Relaxed crystal structures

Dy3CuO (Cmcm), relaxed in r2SCAN:
{"group": "Cmcm", "cell": {"a": 3.571, "b": 11.972, "c": 9.327}, "sites": [["Dy", "4c", 0, 0.0656, 0.25], ["Dy", "8f", 0, 0.371, 0.0639], ["Cu", "4c", 0, 0.7507, 0.25], ["O", "4a", 0, 0, 0]]}
